Relaxed structures from a DFT study of the etch step (*N)2(*NH)SiCl + HF(g) + HF(g) → (*N)2(*NH)SiF + HCl(g) + HF(g) (HF replacing Cl, with a second HF as the proton's relay) on β-Si3N4(0001) with 6.0 Cl and 6.0 NH per nm²

They can include metastable forms, forms that only their symmetry keeps from distorting, and reference structures, such as a clean host or a free molecule. Many lattices were held, and may come from another functional. Learned potentials proposed many of the starting structures, and made any amorphous part.

A slab (9 Cl, 2 F, 29 H, 60 N and 45 Si atoms), relaxed in r2SCAN+rVV10 with the first 60 atoms held:
145
Lattice="13.1581 0 0 -6.5791 11.3953 0 0 0 25" pbc="T T F"
H 10.907 0.976 6
H 6.859 1.361 6
H 1.971 1.461 6
H 4.328 4.775 6
H 0.28 5.159 6
H 8.55 5.26 6
H -2.251 8.573 6
H 6.859 8.958 6
H 1.971 9.058 6
H 4.546 1.866 6.36
H -0.657 2.727 6.36
H 9.269 3.005 6.359
H -2.033 5.664 6.36
H 5.922 6.525 6.36
H 2.689 6.803 6.359
H 4.546 9.463 6.36
H -0.657 10.323 6.36
H -3.89 10.602 6.359
N 8.772 0 7.197
Si 10.487 0.212 7.197
Si 7.731 1.379 7.197
Si 1.52 2.207 7.197
N -0.203 2.392 7.197
N 4.609 2.426 7.197
N 8.752 2.779 7.197
N 2.193 3.798 7.197
Si 3.908 4.011 7.197
Si 1.152 5.177 7.197
Si 8.099 6.006 7.197
N -1.97 6.225 7.197
N 6.376 6.191 7.197
N 2.173 6.577 7.197
N -4.386 7.597 7.197
Si -2.672 7.809 7.197
Si 7.731 8.975 7.197
Si 1.52 9.804 7.197
N -0.203 9.989 7.197
N 4.609 10.023 7.197
N -4.406 10.375 7.197
N 4.386 0 8.649
N 10.985 1.02 8.649
N 1.97 1.372 8.649
N 6.783 1.406 8.649
Si 5.059 1.591 8.649
Si -1.152 2.42 8.649
Si 9.251 3.586 8.649
N -2.193 3.799 8.649
N 4.406 4.818 8.649
N 0.203 5.205 8.649
N 8.549 5.171 8.649
Si -1.52 5.389 8.649
Si 5.427 6.218 8.649
Si 2.672 7.384 8.649
N 4.386 7.597 8.649
N -2.173 8.617 8.649
N 1.97 8.969 8.649
N 6.782 9.003 8.649
Si 5.059 9.188 8.649
Si -1.152 10.017 8.649
Si -3.908 11.183 8.649
N 8.772 0 10.104
Si 10.488 0.206 10.098
Si 7.736 1.385 10.099
Si 1.512 2.215 10.083
N -0.215 2.389 10.097
N 4.619 2.42 10.099
N 8.755 2.791 10.099
N 2.193 3.803 10.105
Si 3.91 4.005 10.099
Si 1.157 5.186 10.099
Si 8.093 6.007 10.098
N -1.958 6.217 10.099
N 6.365 6.184 10.097
N 2.176 6.59 10.097
N -4.385 7.596 10.103
Si -2.669 7.802 10.098
Si 7.737 8.979 10.098
Si 1.513 9.806 10.098
N -0.214 9.986 10.097
N 4.619 10.016 10.097
N -4.403 10.384 10.097
N 10.969 1.025 11.55
N 1.995 1.39 11.517
N 8.568 5.185 11.55
N -2.191 8.626 11.549
N 1.984 8.979 11.549
N 4.386 -0.001 11.644
N 6.785 1.39 11.553
Si 5.069 1.587 11.559
Si -1.157 2.409 11.561
Si 9.251 3.598 11.559
N 4.385 4.825 11.553
N 0.211 5.184 11.555
Si -1.507 5.385 11.56
Si 5.42 6.211 11.557
Si 2.674 7.395 11.556
N 4.389 7.598 11.643
N 6.789 8.992 11.551
Si 5.072 9.186 11.557
Si -1.159 10.011 11.556
Si -3.909 11.196 11.553
N -2.188 3.797 11.652
Si 1.547 2.225 12.941
N -0.129 2.37 12.923
N 4.571 2.474 12.928
N 8.721 2.728 12.923
N 6.441 6.193 12.918
N -2.002 6.281 12.92
N 2.155 6.517 12.919
N -0.141 9.99 12.919
N 4.581 10.076 12.921
N -4.456 10.356 12.934
Si 10.467 0.22 12.994
Si 7.739 1.355 12.993
Si 3.891 4.02 13.001
Si 1.159 5.156 13
Si 8.121 6.031 12.989
Si -2.691 7.82 12.992
Si 7.736 8.967 12.996
Si 1.538 9.819 12.991
N 8.774 -0.001 13.058
N 2.195 3.789 13.094
N -4.385 7.61 13.056
H 4.709 1.995 13.811
H -0.569 2.657 13.792
H 9.177 2.993 13.788
H -1.995 5.756 13.787
H 5.984 6.457 13.783
H 2.607 6.789 13.785
H 4.585 9.549 13.787
H -0.599 10.245 13.786
H -3.99 10.614 13.796
F 2.028 1.388 14.239
Cl 10.97 1.1 14.788
Cl 6.728 1.348 14.795
Cl 4.404 4.899 14.792
Cl 0.143 5.164 14.789
Cl 8.632 5.159 14.79
Cl -2.193 8.703 14.79
Cl 2.045 8.942 14.789
Cl 6.726 8.951 14.797
H 2.848 1.787 15.617
F 3.34 2.011 16.382
Cl 0.333 2.333 17.294
H 1.622 2.335 17.267

A slab (9 Cl, 2 F, 29 H, 60 N and 45 Si atoms), relaxed in r2SCAN+rVV10 with the first 60 atoms held:
145
Lattice="13.1581 0 0 -6.5791 11.3953 0 0 0 25" pbc="T T F"
H 10.907 0.976 6
H 6.859 1.361 6
H 1.971 1.461 6
H 4.328 4.775 6
H 0.28 5.159 6
H 8.55 5.26 6
H -2.251 8.573 6
H 6.859 8.958 6
H 1.971 9.058 6
H 4.546 1.866 6.36
H -0.657 2.727 6.36
H 9.269 3.005 6.359
H -2.033 5.664 6.36
H 5.922 6.525 6.36
H 2.689 6.803 6.359
H 4.546 9.463 6.36
H -0.657 10.323 6.36
H -3.89 10.602 6.359
N 8.772 0 7.197
Si 10.487 0.212 7.197
Si 7.731 1.379 7.197
Si 1.52 2.207 7.197
N -0.203 2.392 7.197
N 4.609 2.426 7.197
N 8.752 2.779 7.197
N 2.193 3.798 7.197
Si 3.908 4.011 7.197
Si 1.152 5.177 7.197
Si 8.099 6.006 7.197
N -1.97 6.225 7.197
N 6.376 6.191 7.197
N 2.173 6.577 7.197
N -4.386 7.597 7.197
Si -2.672 7.809 7.197
Si 7.731 8.975 7.197
Si 1.52 9.804 7.197
N -0.203 9.989 7.197
N 4.609 10.023 7.197
N -4.406 10.375 7.197
N 4.386 0 8.649
N 10.985 1.02 8.649
N 1.97 1.372 8.649
N 6.783 1.406 8.649
Si 5.059 1.591 8.649
Si -1.152 2.42 8.649
Si 9.251 3.586 8.649
N -2.193 3.799 8.649
N 4.406 4.818 8.649
N 0.203 5.205 8.649
N 8.549 5.171 8.649
Si -1.52 5.389 8.649
Si 5.427 6.218 8.649
Si 2.672 7.384 8.649
N 4.386 7.597 8.649
N -2.173 8.617 8.649
N 1.97 8.969 8.649
N 6.782 9.003 8.649
Si 5.059 9.188 8.649
Si -1.152 10.017 8.649
Si -3.908 11.183 8.649
N 8.772 0 10.104
Si 10.489 0.207 10.099
Si 7.737 1.383 10.098
Si 1.51 2.209 10.097
N -0.215 2.389 10.101
N 4.618 2.419 10.096
N 8.754 2.79 10.097
N 2.192 3.798 10.107
Si 3.908 4.003 10.094
Si 1.156 5.183 10.097
Si 8.092 6.007 10.099
N -1.963 6.215 10.096
N 6.364 6.185 10.097
N 2.178 6.586 10.095
N -4.386 7.596 10.106
Si -2.67 7.801 10.097
Si 7.737 8.98 10.097
Si 1.512 9.806 10.097
N -0.215 9.986 10.097
N 4.617 10.016 10.096
N -4.403 10.387 10.096
N 1.984 1.385 11.548
N 6.786 1.389 11.549
N 4.388 4.825 11.548
N 0.205 5.188 11.547
N -2.191 8.621 11.55
N 1.983 8.979 11.548
N 6.785 8.985 11.548
N 4.386 0 11.645
N 10.968 1.025 11.552
Si 5.072 1.585 11.553
Si -1.162 2.411 11.563
Si 9.246 3.595 11.558
N 10.963 3.797 11.645
N 8.554 5.179 11.552
Si -1.513 5.383 11.555
Si 5.419 6.213 11.555
Si 2.675 7.397 11.551
N 4.39 7.598 11.639
Si 5.07 9.186 11.554
Si -1.161 10.008 11.557
Si -3.909 11.194 11.555
N -0.144 2.393 12.93
N 4.581 2.482 12.917
N 8.721 2.724 12.922
N 6.427 6.183 12.928
N -2.01 6.273 12.918
N 2.159 6.518 12.911
N -0.143 9.986 12.92
N 4.576 10.074 12.918
N -4.435 10.32 12.917
Si 10.466 0.219 12.998
Si 7.736 1.354 12.992
Si 1.532 2.218 12.992
Si 3.876 4.011 12.975
Si 1.153 5.164 12.989
Si 8.11 6.017 12.995
Si -2.699 7.813 12.99
Si 7.734 8.954 12.989
Si 1.536 9.819 12.989
N 2.187 3.799 13.074
N 8.766 7.594 13.058
N 2.192 11.393 13.056
H 4.569 1.947 13.778
H -0.6 2.615 13.81
H 9.191 2.977 13.784
H -2.025 5.74 13.78
H 5.987 6.523 13.775
H 2.56 6.831 13.787
H 4.592 9.551 13.785
H -0.601 10.243 13.786
H -3.971 10.577 13.781
Cl 10.971 1.09 14.79
Cl 2.076 1.333 14.777
Cl 6.718 1.349 14.789
Cl 4.384 4.872 14.813
Cl 8.622 5.145 14.793
Cl 0.151 5.208 14.783
Cl -2.198 8.694 14.788
Cl 2.046 8.942 14.789
Cl 6.722 8.949 14.79
H 2.736 4.055 16.197
F -0.175 2.749 16.739
H 0.682 3.116 16.817
F 2.261 3.824 16.97

A slab (9 Cl, 2 F, 29 H, 60 N and 45 Si atoms), relaxed in r2SCAN+rVV10 with the first 60 atoms held:
145
Lattice="13.1581 0 0 -6.5791 11.3953 0 0 0 25" pbc="T T F"
H 10.907 0.976 6
H 6.859 1.361 6
H 1.971 1.461 6
H 4.328 4.775 6
H 0.28 5.159 6
H 8.55 5.26 6
H -2.251 8.573 6
H 6.859 8.958 6
H 1.971 9.058 6
H 4.546 1.866 6.36
H -0.657 2.727 6.36
H 9.269 3.005 6.359
H -2.033 5.664 6.36
H 5.922 6.525 6.36
H 2.689 6.803 6.359
H 4.546 9.463 6.36
H -0.657 10.323 6.36
H -3.89 10.602 6.359
N 8.772 0 7.197
Si 10.487 0.212 7.197
Si 7.731 1.379 7.197
Si 1.52 2.207 7.197
N -0.203 2.392 7.197
N 4.609 2.426 7.197
N 8.752 2.779 7.197
N 2.193 3.798 7.197
Si 3.908 4.011 7.197
Si 1.152 5.177 7.197
Si 8.099 6.006 7.197
N -1.97 6.225 7.197
N 6.376 6.191 7.197
N 2.173 6.577 7.197
N -4.386 7.597 7.197
Si -2.672 7.809 7.197
Si 7.731 8.975 7.197
Si 1.52 9.804 7.197
N -0.203 9.989 7.197
N 4.609 10.023 7.197
N -4.406 10.375 7.197
N 4.386 0 8.649
N 10.985 1.02 8.649
N 1.97 1.372 8.649
N 6.783 1.406 8.649
Si 5.059 1.591 8.649
Si -1.152 2.42 8.649
Si 9.251 3.586 8.649
N -2.193 3.799 8.649
N 4.406 4.818 8.649
N 0.203 5.205 8.649
N 8.549 5.171 8.649
Si -1.52 5.389 8.649
Si 5.427 6.218 8.649
Si 2.672 7.384 8.649
N 4.386 7.597 8.649
N -2.173 8.617 8.649
N 1.97 8.969 8.649
N 6.782 9.003 8.649
Si 5.059 9.188 8.649
Si -1.152 10.017 8.649
Si -3.908 11.183 8.649
Si 10.486 0.2 10.095
Si 7.734 1.384 10.1
Si 1.512 2.208 10.097
N -0.212 2.385 10.089
N 4.619 2.417 10.1
N 8.75 2.789 10.09
N 2.195 3.797 10.109
Si 3.912 4.001 10.099
Si 1.161 5.184 10.096
Si 8.09 6.013 10.096
N -1.959 6.221 10.09
N 6.362 6.189 10.098
N 2.181 6.589 10.099
N -4.385 7.601 10.105
Si -2.667 7.804 10.102
Si 7.738 8.986 10.101
Si 1.508 9.804 10.101
N -0.218 9.986 10.101
N 4.618 10.012 10.099
N -4.403 10.392 10.101
N 2.19 11.393 10.104
N 10.969 1.019 11.543
Si -1.178 2.414 11.53
Si 9.252 3.608 11.535
N 0.214 5.192 11.548
N 8.554 5.186 11.546
Si -1.504 5.376 11.536
N 4.386 -0.001 11.628
N 1.966 1.381 11.562
N 6.792 1.403 11.561
Si 5.074 1.581 11.558
N -2.195 3.8 11.594
N 4.395 4.812 11.559
Si 5.417 6.209 11.56
Si 2.67 7.401 11.56
N 4.388 7.599 11.646
N -2.179 8.609 11.563
N 1.967 8.98 11.56
N 6.797 9.004 11.561
Si 5.077 9.186 11.561
Si -1.163 10.007 11.565
Si -3.906 11.195 11.565
N -0.175 2.437 12.894
N 4.561 2.449 12.933
N 8.77 2.729 12.897
N -2.021 6.233 12.899
N 6.436 6.194 12.924
N 2.154 6.519 12.922
N -0.158 10.018 12.941
N 4.577 10.077 12.922
N -4.404 10.331 12.946
Si 10.463 0.22 12.989
Si 7.76 1.384 12.995
Si 1.492 2.24 12.978
Si 3.889 3.998 12.997
Si 1.159 5.158 12.992
Si 8.116 6.025 12.99
Si -2.678 7.782 13.001
Si 7.757 8.965 13.001
Si 1.52 9.831 13
N 8.77 0.006 13.063
N 2.192 3.792 13.077
N -4.379 7.599 13.061
H 4.585 1.897 13.783
H -0.642 2.67 13.762
H 9.187 3.03 13.77
H -1.988 5.714 13.768
H 5.985 6.483 13.784
H 2.602 6.792 13.789
H 4.576 9.55 13.787
H -0.623 10.324 13.792
H -3.866 10.543 13.783
Cl 10.981 1.095 14.789
Cl 1.76 1.36 14.845
Cl 6.858 1.524 14.833
Cl 4.397 4.869 14.802
Cl 8.616 5.141 14.79
Cl 0.147 5.166 14.794
Cl -2.116 8.509 14.826
Cl 2.042 8.946 14.793
Cl 6.73 8.953 14.796
F -2.199 11.361 15.042
H 4.387 0.601 15.74
H 3.276 2.195 16.21
F 4.071 1.945 16.646

A slab (9 Cl, 2 F, 29 H, 60 N and 45 Si atoms), relaxed in r2SCAN+rVV10 with the first 60 atoms held:
145
Lattice="13.1581 0 0 -6.5791 11.3953 0 0 0 25" pbc="T T F"
H 10.907 0.976 6
H 6.859 1.361 6
H 1.971 1.461 6
H 4.328 4.775 6
H 0.28 5.159 6
H 8.55 5.26 6
H -2.251 8.573 6
H 6.859 8.958 6
H 1.971 9.058 6
H 4.546 1.866 6.36
H -0.657 2.727 6.36
H 9.269 3.005 6.359
H -2.033 5.664 6.36
H 5.922 6.525 6.36
H 2.689 6.803 6.359
H 4.546 9.463 6.36
H -0.657 10.323 6.36
H -3.89 10.602 6.359
N 8.772 0 7.197
Si 10.487 0.212 7.197
Si 7.731 1.379 7.197
Si 1.52 2.207 7.197
N -0.203 2.392 7.197
N 4.609 2.426 7.197
N 8.752 2.779 7.197
N 2.193 3.798 7.197
Si 3.908 4.011 7.197
Si 1.152 5.177 7.197
Si 8.099 6.006 7.197
N -1.97 6.225 7.197
N 6.376 6.191 7.197
N 2.173 6.577 7.197
N -4.386 7.597 7.197
Si -2.672 7.809 7.197
Si 7.731 8.975 7.197
Si 1.52 9.804 7.197
N -0.203 9.989 7.197
N 4.609 10.023 7.197
N -4.406 10.375 7.197
N 4.386 0 8.649
N 10.985 1.02 8.649
N 1.97 1.372 8.649
N 6.783 1.406 8.649
Si 5.059 1.591 8.649
Si -1.152 2.42 8.649
Si 9.251 3.586 8.649
N -2.193 3.799 8.649
N 4.406 4.818 8.649
N 0.203 5.205 8.649
N 8.549 5.171 8.649
Si -1.52 5.389 8.649
Si 5.427 6.218 8.649
Si 2.672 7.384 8.649
N 4.386 7.597 8.649
N -2.173 8.617 8.649
N 1.97 8.969 8.649
N 6.782 9.003 8.649
Si 5.059 9.188 8.649
Si -1.152 10.017 8.649
Si -3.908 11.183 8.649
N 8.772 0 10.103
Si 10.488 0.205 10.097
Si 7.736 1.384 10.098
Si 1.513 2.21 10.094
N -0.214 2.389 10.096
N 4.616 2.418 10.098
N 8.754 2.79 10.097
N 2.193 3.799 10.105
Si 3.91 4.005 10.098
Si 1.157 5.184 10.098
Si 8.093 6.008 10.098
N -1.962 6.217 10.097
N 6.365 6.187 10.097
N 2.177 6.588 10.097
N -4.385 7.597 10.104
Si -2.669 7.802 10.098
Si 7.736 8.98 10.098
Si 1.513 9.806 10.098
N -0.214 9.987 10.097
N 4.617 10.016 10.097
N -4.404 10.387 10.096
N 10.968 1.026 11.548
N 1.982 1.382 11.547
N 4.388 4.825 11.55
N 0.207 5.189 11.55
N 8.563 5.183 11.55
N -2.189 8.622 11.549
N 1.984 8.981 11.549
N 6.786 1.389 11.55
Si 5.07 1.586 11.557
Si -1.163 2.413 11.552
Si 9.247 3.597 11.557
N -2.193 3.799 11.645
Si -1.51 5.386 11.557
Si 5.42 6.212 11.557
Si 2.672 7.397 11.556
N 4.388 7.598 11.644
N 6.787 8.99 11.55
Si 5.07 9.186 11.557
Si -1.158 10.009 11.557
Si -3.908 11.19 11.556
N -2.193 11.394 11.645
N -0.144 2.393 12.919
N 4.573 2.476 12.921
N 8.721 2.727 12.921
N 6.437 6.19 12.921
N -1.998 6.277 12.923
N 2.146 6.525 12.921
N -0.14 9.99 12.92
N 4.582 10.079 12.921
N -4.436 10.326 12.924
Si 10.467 0.222 12.993
Si 7.737 1.356 12.992
Si 1.534 2.233 12.973
Si 3.889 4.019 12.993
Si 1.157 5.16 12.991
Si 8.116 6.022 12.993
Si -2.692 7.815 12.992
Si 7.735 8.954 12.993
Si 1.539 9.82 12.992
N 8.774 0.001 13.058
N 2.194 3.8 13.06
N -4.385 7.599 13.058
H 4.634 1.97 13.797
H -0.604 2.695 13.77
H 9.169 3 13.789
H -1.998 5.75 13.788
H 5.979 6.454 13.786
H 2.598 6.796 13.787
H 4.593 9.554 13.788
H -0.598 10.245 13.787
H -3.93 10.541 13.775
Cl 10.973 1.102 14.789
Cl 2.043 1.346 14.795
Cl 6.726 1.351 14.793
Cl 4.39 4.889 14.794
Cl 0.147 5.138 14.791
Cl 8.626 5.15 14.792
Cl -2.193 8.701 14.788
Cl 2.049 8.946 14.789
Cl 6.724 8.948 14.793
H 0.602 2.155 16.186
F 0.096 2.402 16.937
H 1.298 1.752 18.054
F 2.096 1.324 18.275

A slab (9 Cl, 2 F, 29 H, 60 N and 45 Si atoms), relaxed in r2SCAN+rVV10 with the first 60 atoms held:
145
Lattice="13.1581 0 0 -6.5791 11.3953 0 0 0 25" pbc="T T F"
H 10.907 0.976 6
H 6.859 1.361 6
H 1.971 1.461 6
H 4.328 4.775 6
H 0.28 5.159 6
H 8.55 5.26 6
H -2.251 8.573 6
H 6.859 8.958 6
H 1.971 9.058 6
H 4.546 1.866 6.36
H -0.657 2.727 6.36
H 9.269 3.005 6.359
H -2.033 5.664 6.36
H 5.922 6.525 6.36
H 2.689 6.803 6.359
H 4.546 9.463 6.36
H -0.657 10.323 6.36
H -3.89 10.602 6.359
N 8.772 0 7.197
Si 10.487 0.212 7.197
Si 7.731 1.379 7.197
Si 1.52 2.207 7.197
N -0.203 2.392 7.197
N 4.609 2.426 7.197
N 8.752 2.779 7.197
N 2.193 3.798 7.197
Si 3.908 4.011 7.197
Si 1.152 5.177 7.197
Si 8.099 6.006 7.197
N -1.97 6.225 7.197
N 6.376 6.191 7.197
N 2.173 6.577 7.197
N -4.386 7.597 7.197
Si -2.672 7.809 7.197
Si 7.731 8.975 7.197
Si 1.52 9.804 7.197
N -0.203 9.989 7.197
N 4.609 10.023 7.197
N -4.406 10.375 7.197
N 4.386 0 8.649
N 10.985 1.02 8.649
N 1.97 1.372 8.649
N 6.783 1.406 8.649
Si 5.059 1.591 8.649
Si -1.152 2.42 8.649
Si 9.251 3.586 8.649
N -2.193 3.799 8.649
N 4.406 4.818 8.649
N 0.203 5.205 8.649
N 8.549 5.171 8.649
Si -1.52 5.389 8.649
Si 5.427 6.218 8.649
Si 2.672 7.384 8.649
N 4.386 7.597 8.649
N -2.173 8.617 8.649
N 1.97 8.969 8.649
N 6.782 9.003 8.649
Si 5.059 9.188 8.649
Si -1.152 10.017 8.649
Si -3.908 11.183 8.649
N 8.771 -0.001 10.104
Si 10.488 0.204 10.097
Si 7.736 1.383 10.098
Si 1.512 2.209 10.096
N -0.214 2.388 10.095
N 4.616 2.418 10.097
N 8.754 2.789 10.095
N 2.193 3.799 10.106
Si 3.909 4.003 10.096
Si 1.157 5.184 10.097
Si 8.092 6.009 10.098
N -1.961 6.217 10.096
N 6.364 6.188 10.097
N 2.177 6.589 10.098
N -4.385 7.597 10.103
Si -2.668 7.803 10.1
Si 7.737 8.981 10.099
Si 1.511 9.805 10.099
N -0.215 9.985 10.098
N 4.619 10.016 10.097
N -4.405 10.389 10.098
N 10.968 1.025 11.547
N 1.981 1.383 11.55
N 6.787 1.392 11.55
N 4.39 4.823 11.549
N 0.208 5.189 11.549
N 8.559 5.182 11.549
Si 5.071 1.583 11.553
Si -1.165 2.413 11.55
Si 9.248 3.599 11.552
N -2.194 3.798 11.635
Si -1.51 5.384 11.553
Si 5.419 6.213 11.557
Si 2.671 7.399 11.557
N 4.388 7.599 11.645
N -2.187 8.618 11.553
N 1.98 8.981 11.552
N 6.789 8.993 11.553
Si 5.072 9.187 11.558
Si -1.161 10.007 11.56
Si -3.908 11.192 11.559
N -2.193 11.393 11.641
N -0.148 2.398 12.915
N 4.572 2.47 12.918
N 8.729 2.727 12.916
N 6.433 6.186 12.924
N -2.005 6.267 12.918
N 2.149 6.523 12.921
N -0.146 9.997 12.927
N 4.58 10.08 12.921
N -4.431 10.329 12.931
Si 10.463 0.221 12.99
Si 7.738 1.362 12.993
Si 1.527 2.23 12.98
Si 3.886 4.01 12.983
Si 1.157 5.16 12.99
Si 8.114 6.022 12.991
Si -2.69 7.809 12.998
Si 7.741 8.957 12.994
Si 1.532 9.824 12.994
N 8.772 0.003 13.058
N 2.193 3.8 13.062
N -4.386 7.597 13.057
H 4.615 1.944 13.784
H -0.608 2.654 13.781
H 9.172 3.004 13.784
H -2.004 5.738 13.783
H 5.984 6.487 13.782
H 2.584 6.808 13.791
H 4.583 9.553 13.787
H -0.605 10.258 13.793
H -3.918 10.544 13.781
Cl 10.968 1.101 14.79
Cl 2.006 1.355 14.8
Cl 6.737 1.373 14.79
Cl 4.391 4.863 14.804
Cl 8.622 5.147 14.793
Cl 0.15 5.154 14.794
Cl -2.188 8.676 14.789
Cl 2.049 8.948 14.791
Cl 6.72 8.944 14.791
H 3.425 2.685 16.331
F -2.157 11.28 16.391
H 4.318 0.751 16.729
F 3.983 2.395 17.02

A slab (8 Cl, 1 F, 27 H, 60 N and 45 Si atoms), relaxed in r2SCAN+rVV10 with the first 60 atoms held:
141
Lattice="13.1581 0 0 -6.5791 11.3953 0 0 0 25" pbc="T T F"
H 10.907 0.976 6
H 6.859 1.361 6
H 1.971 1.461 6
H 4.328 4.775 6
H 0.28 5.159 6
H 8.55 5.26 6
H -2.251 8.573 6
H 6.859 8.958 6
H 1.971 9.058 6
H 4.546 1.866 6.36
H -0.657 2.727 6.36
H 9.269 3.005 6.359
H -2.033 5.664 6.36
H 5.922 6.525 6.36
H 2.689 6.803 6.359
H 4.546 9.463 6.36
H -0.657 10.323 6.36
H -3.89 10.602 6.359
N 8.772 0 7.197
Si 10.487 0.212 7.197
Si 7.731 1.379 7.197
Si 1.52 2.207 7.197
N -0.203 2.392 7.197
N 4.609 2.426 7.197
N 8.752 2.779 7.197
N 2.193 3.798 7.197
Si 3.908 4.011 7.197
Si 1.152 5.177 7.197
Si 8.099 6.006 7.197
N -1.97 6.225 7.197
N 6.376 6.191 7.197
N 2.173 6.577 7.197
N -4.386 7.597 7.197
Si -2.672 7.809 7.197
Si 7.731 8.975 7.197
Si 1.52 9.804 7.197
N -0.203 9.989 7.197
N 4.609 10.023 7.197
N -4.406 10.375 7.197
N 4.386 0 8.649
N 10.985 1.02 8.649
N 1.97 1.372 8.649
N 6.783 1.406 8.649
Si 5.059 1.591 8.649
Si -1.152 2.42 8.649
Si 9.251 3.586 8.649
N -2.193 3.799 8.649
N 4.406 4.818 8.649
N 0.203 5.205 8.649
N 8.549 5.171 8.649
Si -1.52 5.389 8.649
Si 5.427 6.218 8.649
Si 2.672 7.384 8.649
N 4.386 7.597 8.649
N -2.173 8.617 8.649
N 1.97 8.969 8.649
N 6.782 9.003 8.649
Si 5.059 9.188 8.649
Si -1.152 10.017 8.649
Si -3.908 11.183 8.649
N 8.772 0 10.106
Si 10.489 0.206 10.098
Si 7.736 1.384 10.098
Si 1.512 2.214 10.086
N -0.215 2.39 10.096
N 4.62 2.42 10.097
N 8.756 2.79 10.098
N 2.193 3.803 10.104
Si 3.91 4.004 10.099
Si 1.157 5.184 10.098
Si 8.092 6.007 10.097
N -1.958 6.217 10.098
N 6.364 6.185 10.098
N 2.175 6.589 10.098
N -4.386 7.595 10.103
Si -2.669 7.802 10.098
Si 7.737 8.979 10.098
Si 1.513 9.806 10.098
N -0.214 9.986 10.097
N 4.618 10.015 10.097
N -4.402 10.384 10.099
N 10.969 1.026 11.549
N 1.994 1.392 11.52
N 8.569 5.185 11.549
N -2.193 8.627 11.549
N 4.385 0 11.644
N 6.785 1.389 11.55
Si 5.068 1.587 11.557
Si -1.153 2.409 11.561
Si 9.252 3.598 11.558
N 4.388 4.821 11.555
N 0.209 5.184 11.553
Si -1.508 5.385 11.558
Si 5.419 6.209 11.558
Si 2.671 7.394 11.558
N 4.387 7.596 11.647
N 1.984 8.979 11.55
N 6.788 8.986 11.55
Si 5.072 9.184 11.557
Si -1.161 10.012 11.555
Si -3.912 11.199 11.555
N -2.188 3.796 11.653
N -0.128 2.369 12.923
N 4.571 2.471 12.925
N 8.719 2.728 12.921
N 6.441 6.19 12.919
N -2.002 6.282 12.919
N 2.147 6.518 12.921
N -0.142 9.991 12.92
N 4.581 10.077 12.921
N -4.462 10.359 12.936
Si 10.466 0.22 12.99
Si 7.737 1.357 12.99
Si 1.553 2.212 12.962
Si 3.886 4.013 12.998
Si 1.16 5.15 12.995
Si 8.121 6.031 12.987
Si -2.692 7.822 12.991
Si 7.736 8.968 12.995
Si 1.536 9.821 12.99
N 8.773 0 13.059
N 2.193 3.789 13.086
N -4.386 7.611 13.056
H 4.58 1.942 13.789
H -0.574 2.664 13.783
H 9.172 2.996 13.787
H -1.997 5.756 13.786
H 5.985 6.456 13.784
H 2.605 6.784 13.785
H 4.579 9.548 13.785
H -0.601 10.248 13.785
H -4.061 10.677 13.81
F 2.046 1.403 14.245
Cl 10.963 1.103 14.791
Cl 6.726 1.352 14.793
Cl 4.401 4.894 14.795
Cl 0.137 5.151 14.791
Cl 8.634 5.16 14.79
Cl -2.189 8.699 14.791
Cl 2.045 8.945 14.79
Cl 6.72 8.945 14.795
